Relaxed structures from a DFT study of these cases:
- isopropoxodimethylaluminium adsorbed on a full inhibitor layer of (dimethylamino)trimethylsilane (bound by SiMe3(NMe2) + H* → SiC3H9* + C2H7N; 2.8 per nm²) on amorphous SiO2 with 4.1 OH per nm²
- the reaction O-H* + AlMe2(OiPr) → O-AlMe2* + iPrOH (AlMe2(OiPr) = isopropoxodimethylaluminium) at a full inhibitor layer of (dimethylamino)trimethylsilane (bound by SiMe3(NMe2) + H* → SiC3H9* + C2H7N; 2.8 per nm²) on amorphous SiO2 with 4.1 OH per nm²
- the reaction O-H* + AlMe2(OiPr) → O-AlMe(OiPr)* + CH4 (AlMe2(OiPr) = isopropoxodimethylaluminium) at a full inhibitor layer of (dimethylamino)trimethylsilane (bound by SiMe3(NMe2) + H* → SiC3H9* + C2H7N; 2.8 per nm²) on amorphous SiO2 with 4.1 OH per nm²
- the reaction O-[C3H9Si]* + AlMe2(OiPr) → O-AlMe(OiPr)* + [C3H9Si]Me (AlMe2(OiPr) = isopropoxodimethylaluminium) at a full inhibitor layer of (dimethylamino)trimethylsilane (bound by SiMe3(NMe2) + H* → SiC3H9* + C2H7N; 2.8 per nm²) on amorphous SiO2 with 4.1 OH per nm²
- isopropoxodimethylaluminium adsorbed on a full inhibitor layer of (dimethylamino)trimethylsilane (bound by SiMe3(NMe2) + H* → SiC3H9* + C2H7N; 2.8 per nm²), less one molecule per cell, on amorphous SiO2 with 4.1 OH per nm²
- the reaction O-H* + AlMe2(OiPr) → O-AlMe2* + iPrOH (AlMe2(OiPr) = isopropoxodimethylaluminium) at a full inhibitor layer of (dimethylamino)trimethylsilane (bound by SiMe3(NMe2) + H* → SiC3H9* + C2H7N; 2.8 per nm²), less one molecule per cell, on amorphous SiO2 with 4.1 OH per nm²
- the reaction O-H* + AlMe2(OiPr) → O-AlMe(OiPr)* + CH4 (AlMe2(OiPr) = isopropoxodimethylaluminium) at a full inhibitor layer of (dimethylamino)trimethylsilane (bound by SiMe3(NMe2) + H* → SiC3H9* + C2H7N; 2.8 per nm²), less one molecule per cell, on amorphous SiO2 with 4.1 OH per nm²
- the reaction O-[C3H9Si]* + AlMe2(OiPr) → O-AlMe(OiPr)* + [C3H9Si]Me (AlMe2(OiPr) = isopropoxodimethylaluminium) at a full inhibitor layer of (dimethylamino)trimethylsilane (bound by SiMe3(NMe2) + H* → SiC3H9* + C2H7N; 2.8 per nm²), less one molecule per cell, on amorphous SiO2 with 4.1 OH per nm²

They can include metastable forms and reference structures, such as a clean host or a free molecule. Learned potentials proposed many of the starting structures, and made any amorphous part.

A slab (AlC13H45O61Si32), relaxed in r2SCAN+rVV10 with the first 34 atoms held:
152
Lattice="12.0481 0 0 -0.1842 12.0409 0 0 0 30" pbc="T T F"
H 6.495 8.504 6
H 1.397 2.37 6.221
H 5.891 4.253 6.189
H 11.44 11.547 6.235
O 0.269 11.591 6.618
O 0.771 2.226 6.933
O 8.161 3.645 7.092
H 10.633 4.226 7.212
Si 6.606 3.958 7.436
Si 6.571 8.685 7.449
Si 0.771 0.764 7.654
O 7.192 10.182 7.744
H 2.94 4.14 7.884
Si 9.444 3.98 8.027
O 5.941 2.668 8.148
O 7.549 7.546 8.092
O 5.076 8.57 8.086
O 2.237 0.405 8.21
O 6.488 5.182 8.481
O 9.145 0.083 8.704
O 11.695 0.874 8.784
O 9.067 5.368 8.81
O 3.884 10.753 8.875
O 9.703 2.679 8.951
Si 7.654 6.183 8.968
Si 7.948 10.878 9.001
Si 3.326 0.06 9.346
Si 10.2 1.178 9.301
Si 4.285 9.267 9.312
O 8.806 9.659 9.647
O 2.968 8.441 9.835
O 6.863 11.426 10.101
O 5.329 9.28 10.562
O 2.308 11.819 10.685
Si 3.011 4.301 9.33
O 3.015 5.896 9.47
O 4.469 1.164 9.662
Si 5.358 2.517 9.659
O 4.376 3.745 9.988
O 1.798 3.606 10.152
O 7.29 6.46 10.513
Si 2.852 7.024 10.582
O 6.54 2.637 10.768
O 10.342 1.096 10.907
Si 9.214 9.481 11.21
O 1.41 6.788 11.295
O 10.691 10.026 11.496
O 11.738 3.275 11.558
O 4.135 7.04 11.59
O 9.046 3.18 11.743
Si 1.304 3.321 11.671
O 9.016 7.963 11.701
Si 7.117 11.474 11.718
Si 10.454 2.367 11.922
Si 7.68 7.078 11.942
Si 4.979 8.405 11.919
Si 7.605 2.46 11.973
Si 2.001 0.299 12.13
O 7.902 0.876 12.073
O 8.207 10.368 12.092
O 1.97 1.931 12.212
O 0.322 11.826 12.377
O 6.417 7.963 12.527
O 1.718 4.578 12.648
Si 1.183 6.117 12.762
Si 11.378 10.646 12.823
O 5.915 11.203 12.771
O 3.995 9.256 12.877
O 7.999 5.947 13.032
O 2.761 11.636 13.247
O 10.703 1.863 13.423
O 11.732 6.102 13.389
O 0.178 9.377 13.386
O 7.094 2.868 13.453
O 1.931 7.215 13.72
Si 3.374 10.304 13.945
O 10.319 11.311 13.867
Si 1.154 8.518 14.337
Si 5.945 11.311 14.417
Si 10.24 0.764 14.516
H 4.418 3.205 14.452
H 5.056 4.844 14.618
Si 8.347 6.122 14.619
O 9.713 7.012 14.72
O 6.125 0.833 14.789
Si 7.289 1.946 14.792
H 6.654 7.549 14.797
O 8.695 1.146 14.855
Si 11.226 6.521 14.893
O 2.283 9.524 14.866
O 4.528 10.752 14.955
O 7.115 10.482 15.129
C 4.559 4.031 15.154
O 8.723 4.753 15.346
O 7.113 6.895 15.334
O 0.141 7.855 15.447
H 3.569 4.382 15.452
H 8.065 4.16 15.752
O 11.085 0.871 15.853
H 1.995 0.029 16.066
O 7.014 2.885 16.081
O 11.623 5.587 16.112
H 2.989 6.483 16.21
H 1.306 2.976 16.422
H 9.176 8.52 16.4
H 9.879 10.137 16.461
Si 5.526 3.479 16.646
Si 7.432 10.236 16.767
H 4.432 1.262 16.887
C 9.117 9.485 16.898
H 0.86 10.809 16.86
H 6.049 8.173 17.044
C 1.227 11.834 16.959
Al 0.566 6.698 17.085
Si 0.015 1.002 17.175
H 11.874 3.46 17.236
C 2.477 6.354 17.167
H 8.354 0.515 17.335
C 0.648 2.743 17.264
H 6.513 5.648 17.322
H 5.116 9.639 17.388
C 4.598 2.129 17.528
H 2.644 5.316 17.473
C 6.094 9.163 17.495
H 6.613 0.322 17.566
C 7.394 11.866 17.669
H 3.618 2.514 17.823
C 5.968 4.844 17.818
H 1.911 11.858 17.812
H 2.984 6.988 17.898
H 9.368 9.329 17.95
H 1.211 2.902 18.188
H 5.064 5.279 18.25
H 5.11 1.801 18.435
O 11.783 7.445 18.358
H 11.53 9.465 18.499
H 6.584 4.461 18.635
H 6.281 9.028 18.565
H 1.915 9.066 18.582
H 10.418 11.638 18.606
C 11.06 0.586 18.687
H 7.552 11.681 18.736
H 10.261 1.313 18.849
C 11.903 8.629 19.11
C 1.302 8.932 19.476
H 11.696 0.587 19.576
H 1.724 8.112 20.062
H 10.004 8.269 20.062
H 1.366 9.849 20.066
C 11.028 8.516 20.346
H 11.021 9.452 20.909
H 11.399 7.719 20.996

A slab (AlC14H49O61Si32), relaxed in r2SCAN+rVV10 with the first 34 atoms held:
157
Lattice="12.0481 0 0 -0.1842 12.0409 0 0 0 27.5" pbc="T T F"
H 6.495 8.504 6
H 1.397 2.37 6.221
H 5.891 4.253 6.189
H 11.44 11.547 6.235
O 0.269 11.591 6.618
O 0.771 2.226 6.933
O 8.161 3.645 7.092
H 10.633 4.226 7.212
Si 6.606 3.958 7.436
Si 6.571 8.685 7.449
Si 0.771 0.764 7.654
O 7.192 10.182 7.743
H 2.94 4.14 7.884
Si 9.444 3.98 8.027
O 5.941 2.668 8.148
O 7.549 7.546 8.092
O 5.076 8.57 8.086
O 2.237 0.405 8.21
O 6.488 5.182 8.481
O 9.145 0.083 8.704
O 11.695 0.874 8.784
O 9.067 5.368 8.81
O 3.884 10.753 8.875
O 9.703 2.679 8.951
Si 7.654 6.183 8.968
Si 7.948 10.878 9
Si 3.326 0.06 9.347
Si 10.2 1.178 9.301
Si 4.285 9.267 9.312
O 8.806 9.659 9.647
O 2.968 8.441 9.835
O 6.863 11.426 10.101
O 5.329 9.28 10.562
O 2.308 11.819 10.685
Si 3.009 4.302 9.33
O 3.016 5.897 9.466
O 4.47 1.163 9.662
Si 5.357 2.518 9.656
O 4.374 3.745 9.988
O 1.796 3.609 10.154
O 7.29 6.451 10.514
Si 2.849 7.023 10.58
O 6.551 2.646 10.748
O 10.344 1.099 10.908
Si 9.208 9.488 11.216
O 1.407 6.778 11.293
O 10.682 10.03 11.527
O 11.746 3.267 11.572
O 4.134 7.039 11.587
Si 1.313 3.317 11.675
O 9.012 7.965 11.699
Si 7.113 11.487 11.719
O 9.056 3.186 11.754
Si 10.46 2.362 11.932
Si 7.676 7.079 11.936
Si 4.977 8.403 11.917
Si 7.608 2.471 11.958
Si 2.001 0.294 12.129
O 7.91 0.889 12.057
O 8.192 10.369 12.096
O 1.986 1.927 12.206
O 0.314 11.842 12.379
O 6.417 7.963 12.523
O 1.726 4.573 12.652
Si 1.194 6.113 12.767
Si 11.383 10.656 12.846
O 5.912 11.25 12.783
O 4.016 9.255 12.886
O 7.988 5.953 13.043
O 2.756 11.611 13.234
O 10.704 1.866 13.44
O 7.062 2.894 13.422
O 11.744 6.077 13.412
O 0.203 9.403 13.409
O 1.948 7.214 13.709
O 10.33 11.327 13.9
Si 3.378 10.295 13.952
Si 1.161 8.501 14.359
Si 5.932 11.36 14.43
Si 10.2 0.78 14.535
H 4.903 4.704 14.632
Si 8.325 6.213 14.615
H 4.204 3.079 14.654
O 9.694 7.097 14.674
O 6.082 0.885 14.815
O 8.646 1.178 14.806
Si 7.251 1.992 14.774
H 6.63 7.636 14.76
H 1.762 1.03 14.856
Si 11.213 6.626 14.861
O 2.305 9.502 14.876
O 4.526 10.77 14.957
O 7.12 10.553 15.139
C 4.436 3.949 15.272
O 7.089 6.992 15.31
O 8.716 4.879 15.433
O 0.136 7.803 15.411
H 1.369 2.576 15.604
H 3.492 4.357 15.639
C 1.625 1.534 15.813
H 8.053 4.227 15.757
O 10.934 0.926 15.939
O 7.018 2.984 16.035
O 11.271 5.458 16.031
H 10.441 4.923 16.065
H 9.754 9.649 16.117
H 0.074 10.389 16.071
H 2.59 1.521 16.324
Si 5.54 3.517 16.706
Si 0.289 0.708 16.809
H 8.891 8.273 16.808
Si 7.461 10.296 16.773
C 9.045 9.347 16.891
H 5.817 8.444 17.019
C 0.369 10.916 16.979
H 4.699 1.226 17.214
H 6.358 5.815 17.19
H 1.408 10.66 17.195
H 2.267 5.648 17.282
H 8.774 0.402 17.351
H 1.783 3.954 17.421
H 7.023 0.567 17.498
C 6.03 9.381 17.536
H 5.12 9.984 17.539
C 7.676 11.926 17.648
C 4.849 2.156 17.767
C 5.926 4.991 17.758
H 11.801 10.52 17.789
C 1.654 4.946 17.861
Al 11.831 5.533 17.944
H 9.511 9.539 17.86
H 11.723 8.13 17.973
H 3.883 2.475 18.168
H 8.438 2.936 18.173
H 4.993 5.349 18.204
O 10.636 4.33 18.33
C 0.097 1.442 18.494
H 11.807 2.479 18.47
H 5.507 1.952 18.614
H 6.607 4.732 18.572
H 6.269 9.133 18.574
C 11.461 7.322 18.66
H 7.742 11.732 18.723
H 2.093 4.91 18.865
H 10.412 7.46 18.939
H 1.054 1.395 19.023
H 11.423 0.863 19.076
H 8.943 5.215 19.094
C 8.8 3.078 19.192
C 9.612 4.36 19.297
H 9.425 2.221 19.448
H 0.004 7.483 19.569
H 7.944 3.094 19.872
C 10.189 4.53 20.697
H 10.75 5.464 20.774
H 10.865 3.7 20.918
H 9.4 4.545 21.452

A slab (AlC14H49O61Si32), relaxed in r2SCAN+rVV10 with the first 34 atoms held:
157
Lattice="12.0481 0 0 -0.1842 12.0409 0 0 0 27.5" pbc="T T F"
H 6.495 8.504 6
H 1.397 2.37 6.221
H 5.891 4.253 6.189
H 11.44 11.547 6.235
O 0.269 11.591 6.618
O 0.771 2.226 6.933
O 8.161 3.645 7.092
H 10.633 4.226 7.212
Si 6.606 3.958 7.436
Si 6.571 8.685 7.449
Si 0.771 0.764 7.654
O 7.192 10.182 7.743
H 2.94 4.14 7.884
Si 9.444 3.98 8.027
O 5.941 2.668 8.148
O 7.549 7.546 8.092
O 5.076 8.57 8.086
O 2.237 0.405 8.21
O 6.488 5.182 8.481
O 9.145 0.083 8.704
O 11.695 0.874 8.784
O 9.067 5.368 8.81
O 3.884 10.753 8.875
O 9.703 2.679 8.951
Si 7.654 6.183 8.968
Si 7.948 10.878 9
Si 3.326 0.06 9.347
Si 10.2 1.178 9.301
Si 4.285 9.267 9.312
O 8.806 9.659 9.647
O 2.968 8.441 9.835
O 6.863 11.426 10.101
O 5.329 9.28 10.562
O 2.308 11.819 10.685
Si 3.011 4.3 9.331
O 3.018 5.895 9.469
O 4.471 1.163 9.662
Si 5.359 2.517 9.66
O 4.377 3.745 9.989
O 1.8 3.604 10.154
O 7.272 6.456 10.507
Si 2.849 7.024 10.581
O 6.545 2.64 10.767
O 10.34 1.093 10.907
Si 9.201 9.48 11.216
O 1.408 6.781 11.292
O 10.681 10.004 11.519
O 11.742 3.264 11.564
O 4.13 7.043 11.592
Si 1.308 3.315 11.674
O 8.999 7.956 11.696
Si 7.111 11.485 11.719
O 9.057 3.181 11.753
Si 10.46 2.355 11.93
Si 7.661 7.077 11.929
Si 4.972 8.407 11.918
Si 7.612 2.464 11.97
Si 1.988 0.294 12.127
O 7.915 0.881 12.065
O 8.185 10.362 12.095
O 1.976 1.926 12.213
O 0.297 11.84 12.345
O 6.409 7.961 12.529
O 1.716 4.572 12.649
Si 1.188 6.111 12.763
Si 11.393 10.64 12.826
O 5.901 11.259 12.775
O 4.011 9.268 12.881
O 7.969 5.931 13.016
O 2.718 11.612 13.253
O 10.708 1.855 13.435
O 11.728 6.092 13.384
O 0.236 9.403 13.383
O 7.099 2.876 13.451
O 1.94 7.198 13.72
O 10.337 11.301 13.879
Si 3.363 10.296 13.952
Si 1.159 8.492 14.358
Si 5.919 11.357 14.422
Si 10.245 0.751 14.528
Si 8.321 6.177 14.583
O 9.666 7.094 14.642
O 6.111 0.876 14.831
O 8.692 1.137 14.837
Si 7.299 1.961 14.795
H 4.326 3.304 14.81
H 5.043 4.918 14.848
Si 11.195 6.64 14.831
H 6.592 7.552 14.793
O 2.314 9.478 14.879
O 4.505 10.792 14.954
O 7.089 10.515 15.116
O 7.078 6.904 15.316
O 8.753 4.833 15.371
O 0.099 7.822 15.395
C 4.583 4.142 15.465
H 8.108 4.167 15.716
O 11.063 0.877 15.883
H 3.647 4.535 15.871
H 10.367 4.934 15.925
O 11.211 5.453 15.981
O 7.113 2.947 16.067
H 9.826 10.148 16.153
H 1.4 11.003 16.341
H 1.897 1.803 16.429
H 9.168 8.544 16.438
H 3.199 6.873 16.454
Si 7.454 10.285 16.746
Si 5.716 3.572 16.826
C 9.154 9.572 16.793
H -0.081 10.15 16.802
H 6.097 8.209 17.033
C 0.594 10.964 17.071
Si 11.984 0.569 17.233
H 4.579 1.4 17.248
H 8.331 0.581 17.331
C 1.258 1.866 17.316
H 0.901 2.893 17.395
H 6.795 5.748 17.387
H 6.592 0.335 17.53
C 3.028 7.057 17.518
C 6.167 9.184 17.514
H 5.182 9.656 17.48
O 1.398 5.29 17.599
H 2.265 7.835 17.613
C 7.386 11.91 17.648
H 10.472 3.278 17.703
C 4.891 2.26 17.844
H 9.558 9.579 17.806
C 6.371 4.907 17.936
Al 11.759 5.548 17.873
H 3.956 7.429 17.956
H 1.048 10.698 18.032
H 3.342 5.02 18.088
H 1.893 1.671 18.185
C 2.558 5.784 18.21
H 11.674 8.157 18.192
H 3.989 2.696 18.281
C 10.645 4.038 18.474
H 10.1 7.408 18.461
H 7.143 4.494 18.59
H 5.572 5.298 18.571
C 11.177 7.275 18.603
H 6.418 9.014 18.565
C 10.889 0.507 18.737
H 5.525 1.915 18.662
H 7.529 11.727 18.717
H 10.194 1.342 18.81
H 9.66 4.402 18.788
H 10.134 11.618 18.753
H 11.071 3.511 19.333
H 11.517 0.52 19.633
C 2.372 6.006 19.707
H 11.336 7.289 19.688
H 1.662 6.818 19.886
H 1.99 5.099 20.18
H 3.317 6.273 20.186

A slab (C9H36O60Si32), relaxed in r2SCAN+rVV10 with the first 34 atoms held:
137
Lattice="12.0481 0 0 -0.1842 12.0409 0 0 0 27.5" pbc="T T F"
H 6.495 8.504 6
H 1.397 2.37 6.221
H 5.891 4.253 6.189
H 11.44 11.547 6.235
O 0.269 11.591 6.618
O 0.771 2.226 6.933
O 8.161 3.645 7.092
H 10.633 4.226 7.212
Si 6.606 3.958 7.436
Si 6.571 8.685 7.449
Si 0.771 0.764 7.654
O 7.192 10.182 7.743
H 2.94 4.14 7.884
Si 9.444 3.98 8.027
O 5.941 2.668 8.148
O 7.549 7.546 8.092
O 5.076 8.57 8.086
O 2.237 0.405 8.21
O 6.488 5.182 8.481
O 9.145 0.083 8.704
O 11.695 0.874 8.784
O 9.067 5.368 8.81
O 3.884 10.753 8.875
O 9.703 2.679 8.951
Si 7.654 6.183 8.968
Si 7.948 10.878 9
Si 3.326 0.06 9.347
Si 10.2 1.178 9.301
Si 4.285 9.267 9.312
O 8.806 9.659 9.647
O 2.968 8.441 9.835
O 6.863 11.426 10.101
O 5.329 9.28 10.562
O 2.308 11.819 10.685
Si 3.013 4.303 9.328
O 3.037 5.899 9.458
O 4.472 1.161 9.662
Si 5.357 2.515 9.657
O 4.375 3.74 9.99
O 1.797 3.616 10.152
O 7.29 6.45 10.517
Si 2.859 7.021 10.574
O 6.543 2.635 10.762
O 10.339 1.097 10.907
Si 9.218 9.475 11.207
O 1.415 6.779 11.27
O 10.704 10.002 11.481
O 11.742 3.273 11.563
O 4.138 7.041 11.588
O 9.047 3.184 11.74
Si 1.31 3.328 11.673
O 9.01 7.959 11.701
Si 7.12 11.472 11.719
Si 10.455 2.369 11.918
Si 7.672 7.078 11.943
Si 4.972 8.409 11.921
Si 7.607 2.461 11.965
Si 1.996 0.298 12.13
O 7.902 0.877 12.076
O 8.212 10.367 12.087
O 1.975 1.932 12.207
O 0.309 11.837 12.367
O 6.413 7.966 12.53
O 1.72 4.585 12.647
Si 1.189 6.133 12.749
Si 11.387 10.633 12.806
O 5.924 11.206 12.782
O 3.992 9.261 12.88
O 7.986 5.955 13.051
O 2.744 11.63 13.256
O 10.687 1.867 13.425
O 7.092 2.876 13.445
O 11.733 6.132 13.352
O 0.204 9.396 13.391
O 1.952 7.225 13.697
O 10.283 11.295 13.811
Si 3.355 10.295 13.957
Si 1.141 8.494 14.36
Si 5.936 11.321 14.426
Si 10.218 0.731 14.479
H 4.266 3.497 14.604
Si 8.348 6.185 14.626
H 5.225 4.98 14.706
O 9.712 7.058 14.711
O 6.102 0.849 14.797
O 8.684 1.145 14.848
Si 7.278 1.948 14.779
H 6.65 7.601 14.794
Si 11.242 6.566 14.869
O 2.271 9.519 14.886
O 4.524 10.747 14.956
H 0.711 3.222 15.054
H 1.877 1.896 15.215
O 7.124 10.527 15.152
C 4.625 4.274 15.285
O 7.114 6.958 15.34
O 8.71 4.827 15.417
O 0.13 7.792 15.41
H 8.032 4.183 15.712
H 3.748 4.814 15.654
O 11.084 0.763 15.817
C 1.227 2.579 15.77
O 11.397 5.351 15.917
H 10.592 4.818 15.993
O 7.033 2.916 16.057
H 9.303 8.651 16.323
H 1.863 3.224 16.379
H 9.965 10.28 16.444
Si 5.597 3.555 16.699
Si 0.024 1.632 16.824
Si 7.522 10.313 16.775
H 4.38 1.395 16.877
C 9.224 9.594 16.86
H 6.168 8.248 17.113
H 10.182 3.174 17.244
H 1.306 11.738 17.271
H 8.514 0.563 17.359
H 6.675 5.663 17.428
H 5.239 9.707 17.489
H 6.761 0.446 17.555
C 4.637 2.211 17.555
C 6.223 9.238 17.564
C 7.518 11.948 17.674
C 0.907 0.388 17.885
H 3.703 2.631 17.939
C 10.979 2.738 17.853
C 6.151 4.84 17.916
H 9.491 9.414 17.905
H 11.537 3.56 18.303
H 5.183 1.799 18.406
H 5.288 5.263 18.435
H 0.014 11.84 18.469
H 1.595 0.874 18.581
H 6.45 9.109 18.626
H 10.495 2.172 18.652
H 6.813 4.404 18.668
H 7.644 11.749 18.742

A slab (AlC14H49O61Si32), relaxed in r2SCAN+rVV10 with the first 34 atoms held:
157
Lattice="12.0481 0 0 -0.1842 12.0409 0 0 0 27.5" pbc="T T F"
H 6.495 8.504 6
H 1.397 2.37 6.221
H 5.891 4.253 6.189
H 11.44 11.547 6.235
O 0.269 11.591 6.618
O 0.771 2.226 6.933
O 8.161 3.645 7.092
H 10.633 4.226 7.212
Si 6.606 3.958 7.436
Si 6.571 8.685 7.449
Si 0.771 0.764 7.654
O 7.192 10.182 7.743
H 2.94 4.14 7.884
Si 9.444 3.98 8.027
O 5.941 2.668 8.148
O 7.549 7.546 8.092
O 5.076 8.57 8.086
O 2.237 0.405 8.21
O 6.488 5.182 8.481
O 9.145 0.083 8.704
O 11.695 0.874 8.784
O 9.067 5.368 8.81
O 3.884 10.753 8.875
O 9.703 2.679 8.951
Si 7.654 6.183 8.968
Si 7.948 10.878 9
Si 3.326 0.06 9.347
Si 10.2 1.178 9.301
Si 4.285 9.267 9.312
O 8.806 9.659 9.647
O 2.968 8.441 9.835
O 6.863 11.426 10.101
O 5.329 9.28 10.562
O 2.308 11.819 10.685
Si 3.018 4.304 9.325
O 3.043 5.9 9.449
O 4.468 1.162 9.66
Si 5.353 2.515 9.651
O 4.379 3.744 9.99
O 1.806 3.608 10.143
O 7.306 6.422 10.528
Si 2.85 7.018 10.568
O 6.549 2.63 10.736
O 10.335 1.1 10.907
O 1.394 6.763 11.239
Si 9.2 9.485 11.222
O 11.743 3.271 11.527
O 4.127 7.038 11.586
O 10.667 10.031 11.557
O 9.046 3.204 11.707
Si 1.308 3.321 11.66
O 9.007 7.96 11.697
Si 7.109 11.492 11.72
Si 10.45 2.387 11.9
Si 7.612 2.475 11.937
Si 7.68 7.067 11.95
Si 4.975 8.399 11.912
Si 1.985 0.289 12.129
O 7.913 0.892 12.069
O 8.174 10.363 12.098
O 1.976 1.927 12.203
O 0.291 11.857 12.373
O 6.417 7.962 12.509
O 1.702 4.581 12.633
Si 1.153 6.123 12.72
O 5.9 11.269 12.777
O 4.03 9.266 12.881
Si 11.359 10.68 12.871
O 7.987 5.987 13.11
O 11.702 6.124 13.335
O 2.715 11.594 13.251
O 10.669 1.926 13.42
O 7.07 2.926 13.393
O 0.184 9.453 13.474
O 1.922 7.22 13.65
O 10.296 11.39 13.894
Si 3.364 10.276 13.956
H 4.206 3.527 14.428
Si 1.137 8.478 14.361
Si 5.906 11.395 14.421
Si 10.182 0.847 14.521
H 5.092 5.052 14.549
Si 8.317 6.367 14.666
O 9.722 7.167 14.702
H 6.728 7.927 14.707
O 6.057 0.926 14.784
O 8.634 1.247 14.848
Si 7.223 2.038 14.755
H 1.724 2.263 14.785
Si 11.215 6.545 14.86
O 2.334 9.427 14.873
O 4.507 10.792 14.955
C 4.498 4.327 15.114
O 7.101 10.613 15.148
O 7.101 7.243 15.274
H 1.119 11.428 15.322
H 3.583 4.832 15.434
O 0.15 7.75 15.417
H 0.565 3.412 15.468
O 8.561 5.084 15.636
C 1.269 2.613 15.715
H 7.904 4.364 15.774
O 10.973 1.015 15.896
O 11.233 5.318 15.861
O 6.918 3.064 15.974
H 9.5 9.059 16.222
H 2.068 3.044 16.323
C 1.114 11.666 16.384
H 9.937 10.75 16.493
Si 0.41 1.228 16.612
Si 5.454 3.682 16.573
H 2.154 11.692 16.717
H 4.301 1.494 16.841
C 9.294 9.937 16.832
Si 7.518 10.454 16.776
H 0.612 10.844 16.902
H 6.335 8.281 17.155
H 9.719 2.498 17.341
Al 10.139 5.084 17.268
H 6.415 5.871 17.251
H 8.211 0.803 17.369
H 0.47 5.292 17.433
C 4.55 2.338 17.487
H 5.315 9.676 17.536
H 6.49 0.432 17.554
C 6.331 9.276 17.594
C 7.499 0.035 17.67
C 5.899 5.048 17.748
H 8.59 7.141 17.746
H 3.618 2.736 17.898
C 9.466 3.374 17.94
H 9.57 9.704 17.863
H 8.376 3.395 18.016
H 10.256 7.539 18.108
O -0.024 5.013 18.22
H 4.982 5.455 18.184
C 9.52 6.731 18.15
H 5.146 1.973 18.326
C 0.213 1.563 18.426
H 2.355 6.208 18.468
H 11.956 2.586 18.632
H 6.528 4.695 18.567
H 6.592 9.18 18.652
H 7.467 11.894 18.739
H 11.531 0.886 18.876
H 1.177 1.386 18.913
H 9.844 3.185 18.95
H 9.329 6.536 19.213
H 0.084 6.761 19.319
H 2.347 4.701 19.412
C 0.456 5.733 19.386
C 1.971 5.726 19.371
H 2.363 6.273 20.229
H 10.826 5.035 20.539
C 11.914 5.049 20.597
H 0.225 4.021 20.666
H 0.155 5.583 21.503

A slab (AlC11H41O60Si32), relaxed in r2SCAN+rVV10 with the first 34 atoms held:
145
Lattice="12.0481 0 0 -0.1842 12.0409 0 0 0 27.5" pbc="T T F"
H 6.495 8.504 6
H 1.397 2.37 6.221
H 5.891 4.253 6.189
H 11.44 11.547 6.235
O 0.269 11.591 6.618
O 0.771 2.226 6.933
O 8.161 3.645 7.092
H 10.633 4.226 7.212
Si 6.606 3.958 7.436
Si 6.571 8.685 7.449
Si 0.771 0.764 7.654
O 7.192 10.182 7.743
H 2.94 4.14 7.884
Si 9.444 3.98 8.027
O 5.941 2.668 8.148
O 7.549 7.546 8.092
O 5.076 8.57 8.086
O 2.237 0.405 8.21
O 6.488 5.182 8.481
O 9.145 0.083 8.704
O 11.695 0.874 8.784
O 9.067 5.368 8.81
O 3.884 10.753 8.875
O 9.703 2.679 8.951
Si 7.654 6.183 8.968
Si 7.948 10.878 9
Si 3.326 0.06 9.347
Si 10.2 1.178 9.301
Si 4.285 9.267 9.312
O 8.806 9.659 9.647
O 2.968 8.441 9.835
O 6.863 11.426 10.101
O 5.329 9.28 10.562
O 2.308 11.819 10.685
Si 3.019 4.308 9.326
O 3.041 5.903 9.46
O 4.47 1.162 9.66
Si 5.354 2.515 9.652
O 4.38 3.744 9.991
O 1.803 3.614 10.139
O 7.307 6.42 10.528
Si 2.846 7.022 10.578
O 6.556 2.629 10.735
O 10.35 1.107 10.907
Si 9.204 9.487 11.22
O 1.398 6.761 11.266
O 11.753 3.288 11.544
O 4.125 7.046 11.595
O 10.67 10.036 11.552
O 9.057 3.202 11.715
Si 1.32 3.328 11.661
O 9.011 7.961 11.694
Si 7.112 11.492 11.721
Si 10.466 2.39 11.907
Si 7.623 2.47 11.932
Si 7.676 7.079 11.942
Si 4.973 8.407 11.919
Si 1.988 0.292 12.125
O 7.927 0.889 12.061
O 8.174 10.358 12.098
O 1.976 1.926 12.184
O 0.304 11.839 12.387
O 6.421 7.974 12.502
O 1.746 4.578 12.636
Si 1.189 6.117 12.755
O 5.91 11.281 12.789
O 4.035 9.273 12.898
Si 11.363 10.666 12.876
O 7.99 6.008 13.114
O 2.741 11.613 13.236
O 10.692 1.918 13.424
O 7.081 2.914 13.391
O 11.762 6.062 13.419
O 0.156 9.422 13.484
O 1.949 7.244 13.663
O 10.301 11.381 13.896
Si 3.364 10.297 13.958
Si 1.14 8.483 14.38
Si 5.912 11.395 14.434
Si 10.211 0.839 14.528
H 4.19 3.305 14.485
H 4.926 4.912 14.536
Si 8.336 6.429 14.647
H 1.912 1.303 14.683
O 9.775 7.142 14.713
O 6.089 0.923 14.817
Si 7.251 2.035 14.756
H 6.897 8.14 14.8
O 8.664 1.253 14.855
Si 11.268 6.509 14.937
O 2.299 9.493 14.875
O 4.505 10.81 14.962
C 4.422 4.149 15.138
H 1.192 2.829 15.215
O 7.096 10.586 15.156
O 7.168 7.345 15.274
H 3.472 4.571 15.477
O 0.186 7.737 15.451
C 1.628 1.886 15.557
O 8.495 5.116 15.631
H 7.832 4.367 15.712
O 11.008 0.988 15.902
O 6.956 3.094 15.957
O 11.205 5.31 15.97
H 2.548 2.12 16.094
H 9.454 8.967 16.215
H 0.439 10.622 16.183
H 9.934 10.646 16.461
Si 5.472 3.657 16.591
Si 0.436 1.002 16.671
C 9.277 9.853 16.822
Si 7.522 10.43 16.788
C 0.699 11.272 17.018
H 4.528 1.403 17.086
Al 9.834 5.081 17.073
H 6.273 5.961 17.074
H 6.225 8.319 17.172
H 1.767 11.148 17.214
H 8.34 0.748 17.35
H 9.751 2.475 17.354
H 6.606 0.477 17.573
C 4.71 2.327 17.639
C 6.29 9.308 17.618
H 5.296 9.764 17.59
C 7.592 0.024 17.67
C 5.888 5.12 17.652
H 9.572 9.621 17.847
C 9.488 3.364 17.927
H 8.602 7.231 17.87
H 0.151 10.907 17.89
H 3.752 2.684 18.028
H 0.222 2.99 18.148
H 8.42 3.296 18.16
H 4.977 5.46 18.152
C 9.478 6.657 18.186
H 10.319 7.356 18.21
C 0.357 1.916 18.284
H 6.617 4.873 18.427
H 5.347 2.101 18.496
H 6.567 9.185 18.668
H 7.571 11.881 18.736
H 1.311 1.757 18.797
H 11.613 1.55 18.938
H 10.01 3.305 18.885
H 9.29 6.351 19.221
